Relaxed structures from a DFT study of Al at the Σ17 (530)[001] symmetric tilt grain boundary in bcc Mo

They can include metastable forms and reference structures, such as a clean host or a free molecule. Learned potentials proposed many of the starting structures, and made any amorphous part.

A periodic cell (AlMo143), relaxed in r2SCAN with the first 24 atoms held:
144
Lattice="9.4523 0 0 4.7262 9.186 0 0 0 26.3686" pbc="T T T"
Mo 3.284 4.9 0.523
Mo 6.435 4.9 0.523
Mo 9.585 4.9 0.523
Mo 4.811 7.105 0.649
Mo 7.962 7.105 0.649
Mo 11.112 7.105 0.649
Mo 2.116 0.154 1.606
Mo 5.267 0.154 1.606
Mo 8.418 0.154 1.606
Mo 3.649 2.293 1.946
Mo 6.8 2.293 1.946
Mo 9.951 2.293 1.946
Mo 6.012 6.886 24.422
Mo 9.163 6.886 24.422
Mo 12.314 6.886 24.422
Mo 4.479 4.747 24.763
Mo 7.63 4.747 24.763
Mo 10.781 4.747 24.763
Mo 2.448 2.512 25.72
Mo 5.598 2.512 25.72
Mo 8.749 2.512 25.72
Mo 0.921 0.307 25.845
Mo 4.072 0.307 25.845
Mo 7.223 0.307 25.845
Mo 5.051 4.439 2.583
Mo 8.202 4.437 2.582
Mo 11.352 4.438 2.583
Mo 3.486 6.631 3.044
Mo 6.638 6.633 3.045
Mo 9.787 6.633 3.04
Mo 5.149 8.746 3.64
Mo 8.3 8.75 3.646
Mo 11.45 8.749 3.645
Mo 1.995 1.762 4.181
Mo 5.146 1.763 4.18
Mo 8.298 1.763 4.179
Mo 3.545 3.904 4.703
Mo 6.695 3.905 4.703
Mo 9.846 3.909 4.702
Mo 5.118 6.066 5.239
Mo 8.269 6.065 5.236
Mo 11.418 6.065 5.239
Mo 6.706 8.218 5.796
Mo 9.856 8.216 5.793
Mo 13.005 8.216 5.794
Mo 3.557 1.194 6.322
Mo 6.707 1.195 6.319
Mo 9.857 1.195 6.31
Mo 1.971 3.352 6.879
Mo 5.121 3.352 6.877
Mo 8.273 3.355 6.875
Mo 3.549 5.515 7.4
Mo 6.702 5.515 7.399
Mo 9.852 5.521 7.41
Mo 8.288 7.659 7.944
Mo 11.44 7.663 7.949
Mo 5.137 7.665 7.951
Mo 1.985 0.642 8.495
Mo 5.139 0.636 8.49
Mo 8.292 0.645 8.481
Mo 3.529 2.782 9.024
Mo 6.673 2.789 9.021
Mo 9.831 2.781 9.017
Mo 5.096 4.981 9.545
Mo 8.25 4.985 9.543
Mo 11.401 4.986 9.545
Mo 13.079 7.107 10.142
Mo 6.768 7.097 10.154
Mo 9.934 7.121 10.198
Mo 0.489 0.1 10.599
Mo 3.641 0.084 10.569
Mo 6.808 0.112 10.573
Mo 4.995 2.223 11.299
Mo 1.845 2.257 11.271
Mo 8.16 2.261 11.252
Mo 3.396 4.398 11.579
Mo 6.528 4.404 11.573
Mo 9.687 4.393 11.58
Mo 8.586 6.609 12.61
Mo 11.785 6.604 12.558
Mo 5.461 6.658 12.576
Al 10.2 8.786 12.648
Mo 7.02 8.882 12.654
Mo 13.289 8.873 12.657
Mo 4.564 4.291 13.722
Mo 7.708 4.278 13.706
Mo 10.866 4.278 13.713
Mo 2.974 2.119 13.937
Mo 6.149 2.091 13.888
Mo 9.307 2.109 13.888
Mo 5.76 9.067 14.759
Mo 8.899 9.088 14.766
Mo 12.062 9.059 14.784
Mo 4.238 6.914 15.13
Mo 7.381 6.933 15.128
Mo 10.523 6.932 15.098
Mo 2.805 4.782 15.768
Mo 5.96 4.776 15.763
Mo 9.105 4.778 15.759
Mo 4.379 2.583 16.242
Mo 7.523 2.575 16.231
Mo 10.673 2.571 16.239
Mo 2.727 0.446 16.818
Mo 5.869 0.442 16.814
Mo 9.028 0.445 16.817
Mo 5.88 7.442 17.351
Mo 9.028 7.442 17.35
Mo 12.182 7.439 17.359
Mo 4.329 5.292 17.884
Mo 7.482 5.293 17.879
Mo 10.63 5.298 17.874
Mo 2.756 3.127 18.42
Mo 5.909 3.124 18.419
Mo 9.057 3.126 18.416
Mo 1.172 0.971 18.978
Mo 4.323 0.97 18.97
Mo 7.472 0.97 18.968
Mo 4.322 7.992 19.496
Mo 7.476 7.991 19.494
Mo 10.624 7.99 19.496
Mo 9.059 5.829 20.049
Mo 5.908 5.829 20.051
Mo 12.208 5.829 20.053
Mo 4.332 3.661 20.579
Mo 7.483 3.662 20.578
Mo 10.633 3.664 20.578
Mo 2.746 1.504 21.132
Mo 5.899 1.504 21.132
Mo 9.049 1.504 21.131
Mo 5.899 8.526 21.671
Mo 9.051 8.526 21.668
Mo 12.201 8.528 21.668
Mo 4.355 6.379 22.191
Mo 7.507 6.379 22.192
Mo 10.657 6.379 22.194
Mo 2.785 4.177 22.721
Mo 5.936 4.177 22.721
Mo 9.086 4.177 22.72
Mo 1.118 2.054 23.328
Mo 4.269 2.053 23.328
Mo 7.421 2.054 23.329
Mo 7.413 9.044 23.785
Mo 10.563 9.044 23.787
Mo 13.715 9.044 23.785

A periodic cell (AlMo143), relaxed in r2SCAN with the first 24 atoms held:
144
Lattice="9.4523 0 0 4.7262 9.186 0 0 0 26.3686" pbc="T T T"
Mo 3.284 4.9 0.523
Mo 6.435 4.9 0.523
Mo 9.585 4.9 0.523
Mo 4.811 7.105 0.649
Mo 7.962 7.105 0.649
Mo 11.112 7.105 0.649
Mo 2.116 0.154 1.606
Mo 5.267 0.154 1.606
Mo 8.418 0.154 1.606
Mo 3.649 2.293 1.946
Mo 6.8 2.293 1.946
Mo 9.951 2.293 1.946
Mo 6.012 6.886 24.422
Mo 9.163 6.886 24.422
Mo 12.314 6.886 24.422
Mo 4.479 4.747 24.763
Mo 7.63 4.747 24.763
Mo 10.781 4.747 24.763
Mo 2.448 2.512 25.72
Mo 5.598 2.512 25.72
Mo 8.749 2.512 25.72
Mo 0.921 0.307 25.845
Mo 4.072 0.307 25.845
Mo 7.223 0.307 25.845
Mo 5.048 4.443 2.583
Mo 8.2 4.443 2.581
Mo 11.35 4.442 2.584
Mo 3.484 6.639 3.048
Mo 6.636 6.64 3.047
Mo 9.785 6.637 3.039
Mo 5.146 8.755 3.639
Mo 8.298 8.758 3.649
Mo 11.447 8.756 3.648
Mo 1.992 1.765 4.18
Mo 5.143 1.771 4.18
Mo 8.292 1.767 4.178
Mo 3.543 3.913 4.698
Mo 6.693 3.912 4.699
Mo 9.844 3.92 4.71
Mo 5.113 6.076 5.241
Mo 8.263 6.077 5.232
Mo 11.414 6.077 5.232
Mo 6.7 8.226 5.798
Mo 9.85 8.226 5.785
Mo 13.001 8.229 5.798
Mo 3.554 1.211 6.319
Mo 6.707 1.209 6.32
Mo 9.854 1.203 6.317
Mo 1.967 3.365 6.863
Mo 5.117 3.358 6.879
Mo 8.268 3.363 6.863
Mo 3.548 5.525 7.389
Mo 6.692 5.527 7.389
Mo 9.846 5.553 7.418
Mo 8.275 7.687 7.948
Mo 11.45 7.685 7.939
Mo 5.133 7.684 7.952
Mo 5.131 0.625 8.496
Mo 1.973 0.666 8.486
Mo 8.28 0.668 8.488
Mo 3.527 2.807 9.015
Mo 6.674 2.811 9.013
Mo 9.827 2.798 9.008
Mo 5.093 5.013 9.537
Mo 8.231 4.98 9.517
Mo 11.409 4.98 9.512
Mo 6.783 7.123 10.148
Mo 13.036 7.126 10.142
Al 9.914 7.108 10.239
Mo 0.475 0.13 10.6
Mo 3.62 0.138 10.61
Mo 6.788 0.156 10.602
Mo 5.009 2.294 11.235
Mo 1.853 2.284 11.251
Mo 8.167 2.286 11.262
Mo 9.719 4.473 11.548
Mo 3.402 4.431 11.575
Mo 6.54 4.429 11.573
Mo 5.443 6.678 12.539
Mo 11.758 6.657 12.587
Mo 10.094 8.83 12.617
Mo 6.958 8.875 12.649
Mo 8.615 6.607 12.743
Mo 13.271 8.866 12.655
Mo 4.587 4.284 13.707
Mo 7.725 4.267 13.707
Mo 10.875 4.28 13.702
Mo 9.362 2.093 13.82
Mo 3.046 2.09 13.857
Mo 6.188 2.07 13.856
Mo 5.769 9.042 14.782
Mo 12.065 9.044 14.785
Mo 8.927 9.067 14.781
Mo 4.232 6.901 15.127
Mo 7.378 6.91 15.138
Mo 10.535 6.905 15.142
Mo 2.819 4.755 15.754
Mo 5.97 4.751 15.768
Mo 9.119 4.753 15.755
Mo 4.387 2.56 16.231
Mo 7.537 2.552 16.225
Mo 10.684 2.559 16.222
Mo 2.731 0.432 16.823
Mo 5.878 0.433 16.829
Mo 9.028 0.432 16.825
Mo 5.88 7.42 17.363
Mo 9.033 7.425 17.357
Mo 12.185 7.42 17.36
Mo 4.333 5.274 17.882
Mo 7.486 5.274 17.88
Mo 10.636 5.274 17.88
Mo 2.76 3.112 18.416
Mo 5.912 3.11 18.42
Mo 9.063 3.112 18.418
Mo 1.178 0.958 18.974
Mo 4.329 0.957 18.974
Mo 7.481 0.957 18.973
Mo 4.328 7.976 19.498
Mo 7.478 7.977 19.499
Mo 10.63 7.977 19.499
Mo 5.911 5.815 20.055
Mo 9.063 5.817 20.052
Mo 12.212 5.814 20.053
Mo 4.333 3.65 20.58
Mo 7.485 3.65 20.579
Mo 10.635 3.651 20.578
Mo 2.749 1.496 21.131
Mo 5.9 1.496 21.133
Mo 9.052 1.495 21.131
Mo 5.902 8.519 21.669
Mo 9.053 8.519 21.669
Mo 12.204 8.519 21.67
Mo 4.357 6.373 22.193
Mo 7.508 6.372 22.194
Mo 10.659 6.372 22.194
Mo 2.787 4.171 22.722
Mo 5.937 4.171 22.723
Mo 9.088 4.171 22.721
Mo 1.122 2.05 23.328
Mo 4.274 2.05 23.329
Mo 7.424 2.05 23.329
Mo 7.415 9.04 23.786
Mo 10.565 9.04 23.787
Mo 13.716 9.041 23.785

A periodic cell (AlMo143), relaxed in r2SCAN with the first 24 atoms held:
144
Lattice="9.4523 0 0 4.7262 9.186 0 0 0 26.3686" pbc="T T T"
Mo 3.284 4.9 0.523
Mo 6.435 4.9 0.523
Mo 9.585 4.9 0.523
Mo 4.811 7.105 0.649
Mo 7.962 7.105 0.649
Mo 11.112 7.105 0.649
Mo 2.116 0.154 1.606
Mo 5.267 0.154 1.606
Mo 8.418 0.154 1.606
Mo 3.649 2.293 1.946
Mo 6.8 2.293 1.946
Mo 9.951 2.293 1.946
Mo 6.012 6.886 24.422
Mo 9.163 6.886 24.422
Mo 12.314 6.886 24.422
Mo 4.479 4.747 24.763
Mo 7.63 4.747 24.763
Mo 10.781 4.747 24.763
Mo 2.448 2.512 25.72
Mo 5.598 2.512 25.72
Mo 8.749 2.512 25.72
Mo 0.921 0.307 25.845
Mo 4.072 0.307 25.845
Mo 7.223 0.307 25.845
Mo 5.048 4.447 2.58
Mo 8.197 4.445 2.582
Mo 11.349 4.448 2.583
Mo 3.482 6.643 3.041
Mo 6.633 6.645 3.038
Mo 9.784 6.641 3.04
Mo 5.145 8.762 3.646
Mo 8.296 8.761 3.645
Mo 11.447 8.761 3.646
Mo 1.99 1.777 4.175
Mo 5.141 1.78 4.178
Mo 8.293 1.779 4.182
Mo 3.539 3.924 4.702
Mo 6.691 3.926 4.695
Mo 9.842 3.925 4.703
Mo 5.112 6.082 5.233
Mo 8.263 6.082 5.236
Mo 11.414 6.087 5.237
Mo 6.697 8.244 5.795
Mo 9.848 8.239 5.787
Mo 13 8.239 5.789
Mo 3.548 1.22 6.311
Mo 6.698 1.221 6.32
Mo 9.849 1.222 6.314
Mo 1.963 3.383 6.866
Mo 5.114 3.381 6.875
Mo 8.263 3.382 6.875
Mo 3.537 5.549 7.398
Mo 6.69 5.542 7.394
Mo 9.839 5.548 7.397
Mo 5.125 7.698 7.936
Mo 8.275 7.696 7.939
Mo 11.427 7.694 7.958
Mo 1.973 0.701 8.492
Mo 5.128 0.677 8.474
Mo 8.271 0.675 8.48
Mo 3.531 2.832 9.015
Mo 6.673 2.824 9.019
Mo 9.813 2.829 9.019
Mo 5.09 5.03 9.543
Mo 8.242 5.029 9.548
Mo 11.387 4.994 9.55
Mo 6.751 7.14 10.125
Mo 9.904 7.163 10.131
Mo 13.054 7.151 10.135
Mo 0.451 0.126 10.574
Mo 3.62 0.136 10.569
Mo 6.762 0.169 10.6
Mo 4.979 2.312 11.246
Mo 8.201 2.311 11.243
Al 1.863 2.278 11.353
Mo 6.549 4.445 11.579
Mo 3.409 4.482 11.6
Mo 9.691 4.499 11.601
Mo 5.41 6.678 12.531
Mo 8.524 6.696 12.492
Mo 11.684 6.719 12.472
Mo 6.932 8.917 12.635
Mo 10.099 8.887 12.652
Mo 13.251 8.877 12.654
Mo 4.615 4.264 13.702
Mo 7.761 4.28 13.703
Mo 10.953 4.252 13.692
Mo 6.224 2.079 13.825
Mo 9.351 2.078 13.851
Mo 3.055 2.05 13.96
Mo 5.76 9.022 14.785
Mo 8.902 9.005 14.792
Mo 12.055 9.011 14.786
Mo 4.225 6.873 15.114
Mo 7.372 6.876 15.11
Mo 10.53 6.863 15.108
Mo 2.833 4.731 15.781
Mo 5.98 4.722 15.769
Mo 9.136 4.722 15.77
Mo 4.401 2.537 16.234
Mo 7.547 2.533 16.219
Mo 10.699 2.534 16.236
Mo 2.728 0.408 16.834
Mo 5.878 0.408 16.828
Mo 9.03 0.41 16.822
Mo 5.885 7.399 17.353
Mo 9.034 7.394 17.355
Mo 12.184 7.398 17.356
Mo 4.342 5.254 17.885
Mo 7.494 5.253 17.88
Mo 10.642 5.254 17.883
Mo 2.768 3.091 18.425
Mo 5.922 3.09 18.426
Mo 9.069 3.089 18.422
Mo 1.181 0.937 18.975
Mo 4.333 0.937 18.972
Mo 7.485 0.936 18.972
Mo 4.331 7.961 19.496
Mo 7.482 7.959 19.498
Mo 10.632 7.959 19.496
Mo 5.915 5.803 20.054
Mo 9.064 5.801 20.053
Mo 12.216 5.802 20.054
Mo 4.338 3.635 20.582
Mo 7.487 3.636 20.578
Mo 10.638 3.636 20.581
Mo 2.752 1.483 21.133
Mo 5.903 1.482 21.134
Mo 9.053 1.482 21.134
Mo 5.905 8.508 21.671
Mo 9.055 8.507 21.67
Mo 12.206 8.508 21.669
Mo 4.359 6.363 22.191
Mo 7.508 6.362 22.192
Mo 10.66 6.364 22.193
Mo 2.788 4.164 22.724
Mo 5.938 4.163 22.724
Mo 9.089 4.163 22.725
Mo 1.123 2.043 23.33
Mo 4.273 2.043 23.33
Mo 7.424 2.043 23.329
Mo 7.416 9.034 23.787
Mo 10.567 9.034 23.787
Mo 13.717 9.034 23.786

A periodic cell (AlMo143), relaxed in r2SCAN with the first 24 atoms held:
144
Lattice="9.4523 0 0 4.7262 9.186 0 0 0 26.3686" pbc="T T T"
Mo 3.284 4.9 0.523
Mo 6.435 4.9 0.523
Mo 9.585 4.9 0.523
Mo 4.811 7.105 0.649
Mo 7.962 7.105 0.649
Mo 11.112 7.105 0.649
Mo 2.116 0.154 1.606
Mo 5.267 0.154 1.606
Mo 8.418 0.154 1.606
Mo 3.649 2.293 1.946
Mo 6.8 2.293 1.946
Mo 9.951 2.293 1.946
Mo 6.012 6.886 24.422
Mo 9.163 6.886 24.422
Mo 12.314 6.886 24.422
Mo 4.479 4.747 24.763
Mo 7.63 4.747 24.763
Mo 10.781 4.747 24.763
Mo 2.448 2.512 25.72
Mo 5.598 2.512 25.72
Mo 8.749 2.512 25.72
Mo 0.921 0.307 25.845
Mo 4.072 0.307 25.845
Mo 7.223 0.307 25.845
Mo 5.047 4.442 2.575
Mo 8.198 4.446 2.583
Mo 11.349 4.447 2.584
Mo 3.482 6.64 3.044
Mo 6.629 6.639 3.043
Mo 9.782 6.64 3.046
Mo 5.144 8.764 3.647
Mo 8.295 8.76 3.647
Mo 11.447 8.759 3.647
Mo 1.989 1.773 4.179
Mo 5.14 1.774 4.179
Mo 8.292 1.773 4.178
Mo 3.538 3.919 4.705
Mo 6.692 3.92 4.705
Mo 9.841 3.915 4.7
Mo 5.111 6.082 5.229
Mo 8.261 6.082 5.239
Mo 11.413 6.081 5.242
Mo 6.698 8.232 5.795
Mo 9.846 8.233 5.796
Mo 12.997 8.233 5.796
Mo 3.548 1.213 6.318
Mo 6.699 1.213 6.319
Mo 9.849 1.221 6.335
Mo 1.96 3.369 6.87
Mo 5.111 3.373 6.874
Mo 8.262 3.37 6.868
Mo 3.541 5.536 7.4
Mo 6.686 5.541 7.397
Mo 9.841 5.533 7.389
Mo 5.126 7.692 7.955
Mo 8.279 7.698 7.955
Mo 11.428 7.698 7.955
Mo 1.975 0.664 8.491
Mo 5.125 0.662 8.496
Mo 8.274 0.668 8.487
Mo 3.527 2.808 9.016
Mo 6.667 2.812 9.008
Mo 9.818 2.844 9.069
Mo 5.093 5.012 9.543
Mo 8.227 5.015 9.511
Mo 11.41 5.013 9.512
Mo 13.063 7.138 10.145
Mo 6.755 7.136 10.155
Mo 9.912 7.094 10.164
Mo 0.471 0.138 10.617
Mo 3.625 0.13 10.608
Mo 6.77 0.148 10.607
Mo 1.877 2.279 11.245
Mo 5.008 2.295 11.247
Mo 8.157 2.269 11.241
Al 9.707 4.451 11.531
Mo 3.379 4.446 11.587
Mo 6.558 4.433 11.572
Mo 5.443 6.686 12.542
Mo 11.735 6.681 12.52
Mo 8.611 6.658 12.637
Mo 6.957 8.878 12.672
Mo 10.104 8.858 12.663
Mo 13.269 8.857 12.672
Mo 9.401 2.078 13.728
Mo 4.61 4.287 13.696
Mo 7.756 4.28 13.689
Mo 10.903 4.294 13.72
Mo 3.067 2.093 13.828
Mo 6.228 2.084 13.81
Mo 5.768 9.036 14.797
Mo 8.911 9.049 14.794
Mo 12.057 9.03 14.793
Mo 4.235 6.883 15.135
Mo 7.389 6.901 15.123
Mo 10.532 6.894 15.128
Mo 9.134 4.732 15.742
Mo 2.829 4.731 15.752
Mo 5.98 4.736 15.758
Mo 7.546 2.543 16.215
Mo 4.397 2.55 16.217
Mo 10.696 2.55 16.216
Mo 2.729 0.427 16.832
Mo 5.877 0.423 16.831
Mo 9.028 0.428 16.828
Mo 5.885 7.409 17.356
Mo 9.035 7.408 17.355
Mo 12.188 7.405 17.358
Mo 4.341 5.267 17.886
Mo 7.493 5.264 17.874
Mo 10.641 5.266 17.873
Mo 2.764 3.106 18.415
Mo 5.917 3.103 18.416
Mo 9.067 3.104 18.412
Mo 1.179 0.948 18.971
Mo 4.332 0.949 18.971
Mo 7.482 0.95 18.97
Mo 4.33 7.971 19.496
Mo 7.48 7.969 19.498
Mo 10.632 7.968 19.498
Mo 5.912 5.808 20.048
Mo 9.063 5.809 20.051
Mo 12.215 5.808 20.052
Mo 4.336 3.642 20.58
Mo 7.487 3.645 20.575
Mo 10.637 3.644 20.574
Mo 2.751 1.492 21.13
Mo 5.902 1.491 21.13
Mo 9.054 1.491 21.129
Mo 5.904 8.512 21.667
Mo 9.055 8.514 21.667
Mo 12.206 8.514 21.668
Mo 4.359 6.369 22.191
Mo 7.51 6.368 22.193
Mo 10.66 6.367 22.193
Mo 2.788 4.168 22.721
Mo 5.938 4.169 22.72
Mo 9.089 4.168 22.722
Mo 1.123 2.047 23.327
Mo 4.274 2.047 23.329
Mo 7.424 2.047 23.328
Mo 7.416 9.039 23.785
Mo 10.567 9.039 23.785
Mo 13.717 9.039 23.785

A periodic cell (AlMo143), relaxed in r2SCAN with the first 24 atoms held:
144
Lattice="9.4523 0 0 4.7262 9.186 0 0 0 26.3686" pbc="T T T"
Mo 3.284 4.9 0.523
Mo 6.435 4.9 0.523
Mo 9.585 4.9 0.523
Mo 4.811 7.105 0.649
Mo 7.962 7.105 0.649
Mo 11.112 7.105 0.649
Mo 2.116 0.154 1.606
Mo 5.267 0.154 1.606
Mo 8.418 0.154 1.606
Mo 3.649 2.293 1.946
Mo 6.8 2.293 1.946
Mo 9.951 2.293 1.946
Mo 6.012 6.886 24.422
Mo 9.163 6.886 24.422
Mo 12.314 6.886 24.422
Mo 4.479 4.747 24.763
Mo 7.63 4.747 24.763
Mo 10.781 4.747 24.763
Mo 2.448 2.512 25.72
Mo 5.598 2.512 25.72
Mo 8.749 2.512 25.72
Mo 0.921 0.307 25.845
Mo 4.072 0.307 25.845
Mo 7.223 0.307 25.845
Mo 5.045 4.455 2.581
Mo 8.196 4.456 2.579
Mo 11.346 4.456 2.581
Mo 3.479 6.65 3.037
Mo 6.628 6.652 3.04
Mo 9.78 6.651 3.041
Mo 5.144 8.774 3.647
Mo 8.295 8.774 3.648
Mo 11.446 8.774 3.647
Mo 1.989 1.791 4.173
Mo 5.139 1.791 4.173
Mo 8.29 1.794 4.172
Mo 3.537 3.94 4.699
Mo 6.688 3.939 4.697
Mo 9.839 3.939 4.698
Mo 5.109 6.104 5.234
Mo 8.26 6.102 5.231
Mo 11.411 6.104 5.235
Mo 6.697 8.26 5.788
Mo 9.845 8.262 5.789
Mo 12.997 8.261 5.782
Mo 3.546 1.245 6.315
Mo 6.696 1.242 6.315
Mo 9.847 1.241 6.315
Mo 1.959 3.406 6.868
Mo 5.11 3.403 6.866
Mo 8.261 3.406 6.869
Mo 3.534 5.567 7.394
Mo 6.684 5.567 7.386
Mo 9.838 5.571 7.386
Mo 5.119 7.729 7.947
Mo 8.272 7.729 7.936
Mo 11.424 7.729 7.945
Mo 1.966 0.715 8.481
Mo 5.118 0.713 8.484
Mo 8.268 0.707 8.479
Mo 3.519 2.855 9.026
Mo 6.671 2.86 9.011
Mo 9.82 2.865 9.01
Mo 5.088 5.046 9.539
Mo 8.239 5.061 9.537
Mo 11.396 5.051 9.545
Mo 6.723 7.187 10.106
Mo 9.901 7.181 10.118
Mo 13.037 7.177 10.124
Mo 0.446 0.206 10.593
Mo 3.607 0.17 10.596
Mo 6.75 0.205 10.604
Mo 1.873 2.345 11.234
Mo 8.177 2.337 11.224
Mo 5.022 2.352 11.244
Mo 3.409 4.509 11.612
Mo 6.556 4.497 11.598
Mo 9.705 4.494 11.601
Mo 5.359 6.736 12.425
Mo 11.576 6.726 12.419
Al 8.419 6.701 12.479
Mo 13.22 8.875 12.637
Mo 6.894 8.953 12.65
Mo 10.077 8.927 12.655
Mo 4.672 4.261 13.716
Mo 7.861 4.268 13.702
Mo 10.967 4.255 13.713
Mo 3.097 2.086 13.815
Mo 6.26 2.076 13.785
Mo 9.395 2.061 13.816
Mo 5.743 8.979 14.789
Mo 8.882 8.983 14.794
Mo 12.049 8.994 14.784
Mo 4.212 6.839 15.095
Mo 7.358 6.819 15.146
Mo 10.53 6.841 15.121
Mo 2.849 4.681 15.79
Mo 6.002 4.679 15.798
Mo 9.156 4.687 15.801
Mo 4.407 2.497 16.219
Mo 7.561 2.5 16.224
Mo 10.708 2.496 16.228
Mo 2.722 0.384 16.832
Mo 5.874 0.383 16.825
Mo 9.026 0.378 16.825
Mo 12.185 7.369 17.344
Mo 5.885 7.369 17.353
Mo 9.034 7.365 17.356
Mo 4.348 5.226 17.887
Mo 7.499 5.226 17.895
Mo 10.652 5.226 17.894
Mo 2.775 3.061 18.43
Mo 5.926 3.059 18.431
Mo 9.075 3.059 18.428
Mo 1.184 0.91 18.974
Mo 4.336 0.913 18.971
Mo 7.486 0.909 18.971
Mo 4.332 7.937 19.499
Mo 7.486 7.937 19.498
Mo 10.636 7.938 19.495
Mo 5.917 5.782 20.055
Mo 9.069 5.78 20.058
Mo 12.219 5.782 20.057
Mo 4.34 3.616 20.581
Mo 7.49 3.615 20.582
Mo 10.641 3.616 20.583
Mo 2.754 1.466 21.135
Mo 5.905 1.465 21.135
Mo 9.056 1.466 21.135
Mo 5.906 8.492 21.671
Mo 9.058 8.493 21.67
Mo 12.209 8.492 21.668
Mo 4.36 6.35 22.193
Mo 7.51 6.35 22.192
Mo 10.661 6.35 22.192
Mo 2.79 4.151 22.727
Mo 5.94 4.151 22.728
Mo 9.091 4.151 22.728
Mo 1.126 2.034 23.331
Mo 4.277 2.035 23.332
Mo 7.427 2.034 23.33
Mo 7.418 9.026 23.787
Mo 10.569 9.026 23.788
Mo 13.72 9.026 23.787

A periodic cell (AlMo143), relaxed in r2SCAN with the first 24 atoms held:
144
Lattice="9.4523 0 0 4.7262 9.186 0 0 0 26.3686" pbc="T T T"
Mo 3.284 4.9 0.523
Mo 6.435 4.9 0.523
Mo 9.585 4.9 0.523
Mo 4.811 7.105 0.649
Mo 7.962 7.105 0.649
Mo 11.112 7.105 0.649
Mo 2.116 0.154 1.606
Mo 5.267 0.154 1.606
Mo 8.418 0.154 1.606
Mo 3.649 2.293 1.946
Mo 6.8 2.293 1.946
Mo 9.951 2.293 1.946
Mo 6.012 6.886 24.422
Mo 9.163 6.886 24.422
Mo 12.314 6.886 24.422
Mo 4.479 4.747 24.763
Mo 7.63 4.747 24.763
Mo 10.781 4.747 24.763
Mo 2.448 2.512 25.72
Mo 5.598 2.512 25.72
Mo 8.749 2.512 25.72
Mo 0.921 0.307 25.845
Mo 4.072 0.307 25.845
Mo 7.223 0.307 25.845
Mo 5.049 4.445 2.586
Mo 8.201 4.444 2.585
Mo 11.351 4.44 2.582
Mo 3.484 6.636 3.043
Mo 6.635 6.639 3.036
Mo 9.787 6.639 3.042
Mo 5.146 8.754 3.648
Mo 8.298 8.753 3.648
Mo 11.448 8.755 3.647
Mo 1.991 1.772 4.188
Mo 5.142 1.769 4.178
Mo 8.294 1.77 4.177
Mo 3.54 3.909 4.696
Mo 6.691 3.913 4.705
Mo 9.843 3.911 4.695
Mo 5.116 6.075 5.239
Mo 8.26 6.076 5.237
Mo 11.415 6.074 5.228
Mo 6.7 8.226 5.794
Mo 9.851 8.234 5.794
Mo 13.002 8.234 5.793
Mo 3.553 1.202 6.314
Mo 6.703 1.193 6.329
Mo 9.851 1.202 6.315
Mo 1.966 3.381 6.902
Mo 5.121 3.365 6.869
Mo 8.261 3.364 6.866
Mo 3.57 5.536 7.357
Mo 6.698 5.532 7.401
Mo 9.822 5.541 7.352
Mo 8.276 7.688 7.949
Mo 11.433 7.632 7.99
Mo 5.131 7.688 7.954
Mo 1.977 0.65 8.489
Mo 5.131 0.661 8.489
Mo 8.275 0.664 8.488
Mo 3.546 2.779 9.01
Mo 6.675 2.804 9.016
Mo 9.805 2.779 9.003
Mo 5.067 5.006 9.536
Mo 8.277 5.009 9.537
Al 11.391 4.987 9.453
Mo 6.763 7.124 10.152
Mo 13.079 7.145 10.161
Mo 9.906 7.153 10.166
Mo 0.48 0.128 10.607
Mo 3.626 0.125 10.602
Mo 6.779 0.134 10.615
Mo 1.854 2.323 11.212
Mo 5.005 2.295 11.265
Mo 8.157 2.295 11.253
Mo 3.399 4.425 11.568
Mo 6.544 4.431 11.563
Mo 9.691 4.432 11.579
Mo 8.616 6.671 12.543
Mo 5.473 6.668 12.577
Mo 11.782 6.674 12.633
Mo 6.962 8.891 12.655
Mo 10.116 8.867 12.663
Mo 13.269 8.883 12.668
Mo 4.577 4.297 13.69
Mo 7.722 4.293 13.705
Mo 10.883 4.285 13.697
Mo 3.054 2.092 13.84
Mo 6.209 2.099 13.826
Mo 9.355 2.095 13.845
Mo 5.761 9.049 14.789
Mo 8.911 9.043 14.79
Mo 12.064 9.049 14.794
Mo 4.231 6.905 15.135
Mo 7.382 6.904 15.13
Mo 10.531 6.902 15.136
Mo 2.818 4.755 15.755
Mo 5.97 4.755 15.76
Mo 9.123 4.752 15.762
Mo 4.386 2.562 16.217
Mo 7.537 2.56 16.224
Mo 10.69 2.558 16.224
Mo 2.724 0.435 16.829
Mo 5.874 0.436 16.829
Mo 9.026 0.437 16.829
Mo 5.883 7.423 17.358
Mo 9.032 7.42 17.359
Mo 12.183 7.421 17.359
Mo 4.335 5.274 17.879
Mo 7.483 5.273 17.876
Mo 10.635 5.273 17.882
Mo 2.762 3.113 18.416
Mo 5.912 3.111 18.42
Mo 9.062 3.112 18.418
Mo 1.177 0.957 18.974
Mo 4.328 0.958 18.972
Mo 7.478 0.957 18.974
Mo 4.327 7.976 19.499
Mo 7.477 7.975 19.498
Mo 10.627 7.976 19.498
Mo 5.911 5.816 20.052
Mo 9.061 5.816 20.053
Mo 12.212 5.816 20.052
Mo 10.635 3.65 20.578
Mo 4.333 3.65 20.578
Mo 7.484 3.651 20.576
Mo 2.749 1.495 21.131
Mo 5.9 1.495 21.133
Mo 9.05 1.495 21.131
Mo 5.902 8.519 21.67
Mo 9.053 8.519 21.669
Mo 12.204 8.519 21.67
Mo 4.357 6.371 22.192
Mo 7.508 6.371 22.193
Mo 10.658 6.372 22.193
Mo 2.786 4.171 22.722
Mo 5.937 4.172 22.721
Mo 9.088 4.17 22.722
Mo 1.121 2.049 23.329
Mo 4.271 2.05 23.329
Mo 7.422 2.05 23.328
Mo 7.415 9.039 23.786
Mo 10.565 9.039 23.786
Mo 13.716 9.039 23.785
